Relaxed surfaces of AuPd5Sn2 (Cmmm)

Miller indices refer to the conventional cell with roughly a = 8.1 Å, b = 7.9 Å, c = 4.1 Å. A slab's termination, or an adsorbate's site, needn't be the most stable one. Unless it was free, the lattice is the bulk crystal's, which may come from another functional.

A (221) slab (4 Au, 20 Pd and 8 Sn atoms), relaxed in r2SCAN:
32
Lattice="5.6852 0 0 0.1901 9.9143 0 0 0 21.4" pbc="T T F"
Au 5.715 6.626 7.117
Sn 1.585 9.171 7.136
Pd 2.787 1.678 7.243
Sn 4.174 4.105 7.222
Pd 1.347 4.166 7.223
Pd 5.628 1.682 7.275
Pd 2.869 6.656 7.26
Pd 4.384 9.08 7.313
Sn 1.372 2.594 9.421
Pd 2.749 5.022 9.543
Pd 5.591 5.051 9.542
Pd 1.321 7.509 9.517
Pd 2.673 0.072 9.558
Au 5.513 0.071 9.57
Pd 4.154 2.522 9.568
Sn 4.118 7.462 9.556
Pd 1.151 0.952 11.832
Pd 2.632 3.402 11.842
Au 5.477 3.403 11.83
Sn 1.377 5.926 11.844
Pd 4.174 5.88 11.883
Pd 5.589 8.337 11.858
Pd 2.746 8.366 11.857
Sn 3.933 0.88 11.979
Pd 5.362 1.792 14.125
Pd 1.112 4.309 14.087
Pd 2.626 6.732 14.14
Pd 2.518 1.796 14.157
Pd 4.148 9.222 14.177
Sn 1.321 9.283 14.178
Sn 3.91 4.218 14.264
Au 5.466 6.762 14.283

A (221) slab with H added as an adsorbate (8 Au, 1 H, 40 Pd and 16 Sn atoms), relaxed in r2SCAN with the first 32 atoms held:
65
Lattice="-5.4951 9.9143 0 -11.3704 0 0 0 0 21.4" pbc="T T F"
Au -11.341 6.626 5.867
Au -5.656 6.626 5.867
Sn -15.47 9.171 5.886
Sn -9.785 9.171 5.886
Pd -11.428 1.682 6.025
Pd -8.583 1.678 5.993
Pd -5.742 1.682 6.025
Pd -2.898 1.678 5.993
Sn -12.882 4.105 5.972
Sn -7.197 4.105 5.972
Pd -10.024 4.166 5.973
Pd -4.338 4.166 5.973
Pd -14.186 6.656 6.01
Pd -8.501 6.656 6.01
Pd -12.672 9.08 6.063
Pd -6.987 9.08 6.063
Sn -9.998 2.594 8.171
Sn -4.313 2.594 8.171
Pd -8.697 0.072 8.308
Au -5.857 0.071 8.32
Pd -3.012 0.072 8.308
Au -0.172 0.071 8.32
Pd -7.216 2.522 8.318
Pd -1.531 2.522 8.318
Pd -8.621 5.022 8.293
Pd -2.936 5.022 8.293
Pd -11.465 5.051 8.292
Pd -5.779 5.051 8.292
Sn -12.937 7.462 8.306
Pd -10.049 7.509 8.267
Sn -7.252 7.462 8.306
Pd -4.364 7.509 8.267
Pd -10.215 0.948 10.589
Pd -4.52 0.948 10.589
Au -11.575 3.39 10.592
Pd -8.733 3.4 10.595
Au -5.885 3.399 10.579
Pd -3.047 3.395 10.596
Pd -12.877 5.877 10.634
Sn -9.988 5.923 10.592
Pd -7.194 5.878 10.634
Sn -4.306 5.923 10.59
Pd -11.46 8.332 10.607
Pd -5.778 8.342 10.615
Pd -14.297 8.36 10.604
Pd -8.615 8.367 10.61
Sn -7.427 0.882 10.727
Sn -1.741 0.876 10.724
Pd -10.239 4.304 12.839
Pd -4.563 4.305 12.836
Pd -11.685 1.782 12.93
Pd -8.837 1.798 12.908
Pd -5.987 1.794 12.875
Pd -14.428 6.735 12.894
Pd -8.736 6.731 12.891
Pd -12.891 9.224 12.928
Sn -15.7 9.273 12.918
Sn -10.056 9.269 12.92
Pd -3.14 1.792 12.957
Sn -13.133 4.245 13.004
Sn -7.442 4.217 13.018
Au -11.579 6.755 13.038
Au -5.905 6.766 13.021
Pd -7.216 9.237 12.974
H -1.72 0.973 13.808

A (221) slab with H added as an adsorbate (8 Au, 1 H, 40 Pd and 16 Sn atoms), relaxed in r2SCAN with the first 32 atoms held:
65
Lattice="-5.4951 9.9143 0 -11.3704 0 0 0 0 21.4" pbc="T T F"
Au -11.341 6.626 5.867
Au -5.656 6.626 5.867
Sn -15.47 9.171 5.886
Sn -9.785 9.171 5.886
Pd -11.428 1.682 6.025
Pd -8.583 1.678 5.993
Pd -5.742 1.682 6.025
Pd -2.898 1.678 5.993
Sn -12.882 4.105 5.972
Sn -7.197 4.105 5.972
Pd -10.024 4.166 5.973
Pd -4.338 4.166 5.973
Pd -14.186 6.656 6.01
Pd -8.501 6.656 6.01
Pd -12.672 9.08 6.063
Pd -6.987 9.08 6.063
Sn -9.998 2.594 8.171
Sn -4.313 2.594 8.171
Pd -8.697 0.072 8.308
Au -5.857 0.071 8.32
Pd -3.012 0.072 8.308
Au -0.172 0.071 8.32
Pd -7.216 2.522 8.318
Pd -1.531 2.522 8.318
Pd -8.621 5.022 8.293
Pd -2.936 5.022 8.293
Pd -11.465 5.051 8.292
Pd -5.779 5.051 8.292
Sn -12.937 7.462 8.306
Pd -10.049 7.509 8.267
Sn -7.252 7.462 8.306
Pd -4.364 7.509 8.267
Pd -4.532 0.949 10.586
Pd -10.211 0.951 10.579
Au -11.571 3.398 10.575
Pd -8.735 3.398 10.591
Au -5.882 3.411 10.596
Pd -3.055 3.403 10.598
Pd -12.89 5.876 10.64
Sn -9.992 5.924 10.587
Pd -7.193 5.88 10.642
Sn -4.306 5.923 10.571
Pd -11.465 8.332 10.61
Pd -5.777 8.329 10.619
Pd -14.311 8.355 10.616
Pd -8.621 8.363 10.603
Sn -7.428 0.876 10.728
Sn -1.749 0.877 10.721
Pd -10.256 4.306 12.841
Pd -11.686 1.778 12.876
Pd -8.841 1.788 12.912
Pd -5.999 1.79 12.878
Pd -3.162 1.788 12.906
Pd -4.553 4.314 12.891
Pd -14.443 6.72 12.933
Pd -8.756 6.74 12.888
Pd -12.905 9.217 12.926
Pd -7.234 9.22 12.922
Sn -15.735 9.299 12.916
Sn -10.052 9.279 12.933
Sn -13.107 4.192 12.996
Sn -7.483 4.204 13.004
Au -11.595 6.759 13.025
Au -5.949 6.773 13.068
H -4.431 5.875 13.827

A (221) slab with S added as an adsorbate (8 Au, 40 Pd, 1 S and 16 Sn atoms), relaxed in r2SCAN with the first 32 atoms held:
65
Lattice="-5.4951 9.9143 0 -11.3704 0 0 0 0 21.4" pbc="T T F"
Au -11.341 6.626 5.867
Au -5.656 6.626 5.867
Sn -15.47 9.171 5.886
Sn -9.785 9.171 5.886
Pd -11.428 1.682 6.025
Pd -8.583 1.678 5.993
Pd -5.742 1.682 6.025
Pd -2.898 1.678 5.993
Sn -12.882 4.105 5.972
Sn -7.197 4.105 5.972
Pd -10.024 4.166 5.973
Pd -4.338 4.166 5.973
Pd -14.186 6.656 6.01
Pd -8.501 6.656 6.01
Pd -12.672 9.08 6.063
Pd -6.987 9.08 6.063
Sn -9.998 2.594 8.171
Sn -4.313 2.594 8.171
Pd -8.697 0.072 8.308
Au -5.857 0.071 8.32
Pd -3.012 0.072 8.308
Au -0.172 0.071 8.32
Pd -7.216 2.522 8.318
Pd -1.531 2.522 8.318
Pd -8.621 5.022 8.293
Pd -2.936 5.022 8.293
Pd -11.465 5.051 8.292
Pd -5.779 5.051 8.292
Sn -12.937 7.462 8.306
Pd -10.049 7.509 8.267
Sn -7.252 7.462 8.306
Pd -4.364 7.509 8.267
Pd -10.198 0.939 10.592
Pd -4.547 0.942 10.592
Au -11.558 3.394 10.573
Pd -8.711 3.409 10.629
Au -5.923 3.391 10.619
Pd -3.064 3.399 10.586
Pd -12.882 5.863 10.631
Sn -9.995 5.918 10.589
Pd -7.189 5.896 10.613
Sn -4.314 5.914 10.59
Pd -11.463 8.33 10.606
Pd -5.773 8.335 10.6
Pd -14.302 8.357 10.595
Pd -8.616 8.368 10.586
Sn -7.434 0.893 10.743
Sn -1.746 0.886 10.716
Pd -10.237 4.304 12.836
Pd -4.587 4.3 12.833
Pd -5.905 1.668 12.928
Pd -11.69 1.795 12.861
Pd -3.135 1.799 12.895
Pd -14.426 6.71 12.879
Pd -8.754 6.777 12.884
Sn -15.755 9.23 12.923
Pd -12.91 9.176 12.92
Sn -10.006 9.234 12.922
Pd -7.206 9.24 12.917
Pd -8.91 1.698 12.957
Sn -13.141 4.206 13.004
Au -11.597 6.737 13.028
Au -5.9 6.777 13.045
Sn -7.476 4.366 13.12
S -7.375 2.364 14.625

A (221) slab with S added as an adsorbate (8 Au, 40 Pd, 1 S and 16 Sn atoms), relaxed in r2SCAN with the first 32 atoms held:
65
Lattice="-5.4951 9.9143 0 -11.3704 0 0 0 0 21.4" pbc="T T F"
Au -11.341 6.626 5.867
Au -5.656 6.626 5.867
Sn -15.47 9.171 5.886
Sn -9.785 9.171 5.886
Pd -11.428 1.682 6.025
Pd -8.583 1.678 5.993
Pd -5.742 1.682 6.025
Pd -2.898 1.678 5.993
Sn -12.882 4.105 5.972
Sn -7.197 4.105 5.972
Pd -10.024 4.166 5.973
Pd -4.338 4.166 5.973
Pd -14.186 6.656 6.01
Pd -8.501 6.656 6.01
Pd -12.672 9.08 6.063
Pd -6.987 9.08 6.063
Sn -9.998 2.594 8.171
Sn -4.313 2.594 8.171
Pd -8.697 0.072 8.308
Au -5.857 0.071 8.32
Pd -3.012 0.072 8.308
Au -0.172 0.071 8.32
Pd -7.216 2.522 8.318
Pd -1.531 2.522 8.318
Pd -8.621 5.022 8.293
Pd -2.936 5.022 8.293
Pd -11.465 5.051 8.292
Pd -5.779 5.051 8.292
Sn -12.937 7.462 8.306
Pd -10.049 7.509 8.267
Sn -7.252 7.462 8.306
Pd -4.364 7.509 8.267
Pd -10.19 0.938 10.603
Pd -4.516 0.957 10.583
Au -11.585 3.378 10.579
Pd -8.759 3.404 10.586
Au -5.923 3.359 10.617
Pd -3.065 3.422 10.596
Pd -12.847 5.881 10.64
Sn -10.004 5.932 10.59
Pd -7.189 5.872 10.619
Sn -4.31 5.91 10.598
Pd -14.311 8.346 10.608
Pd -5.785 8.331 10.587
Pd -11.477 8.38 10.631
Pd -8.617 8.356 10.588
Sn -1.737 0.889 10.731
Sn -7.435 0.872 10.761
Pd -10.307 4.35 12.821
Pd -11.641 1.786 12.888
Pd -3.115 1.817 12.907
Pd -4.603 4.272 12.85
Pd -14.413 6.662 12.884
Pd -8.733 6.742 12.88
Pd -7.205 9.215 12.917
Sn -15.792 9.252 12.925
Sn -9.967 9.26 12.919
Pd -5.929 1.666 12.979
Pd -8.796 1.901 12.995
Sn -13.135 4.215 13.017
Sn -7.469 4.287 13.006
Au -11.592 6.845 13.04
Au -5.889 6.76 13.022
Pd -13.081 9.203 13.027
S -7.41 0.967 14.673
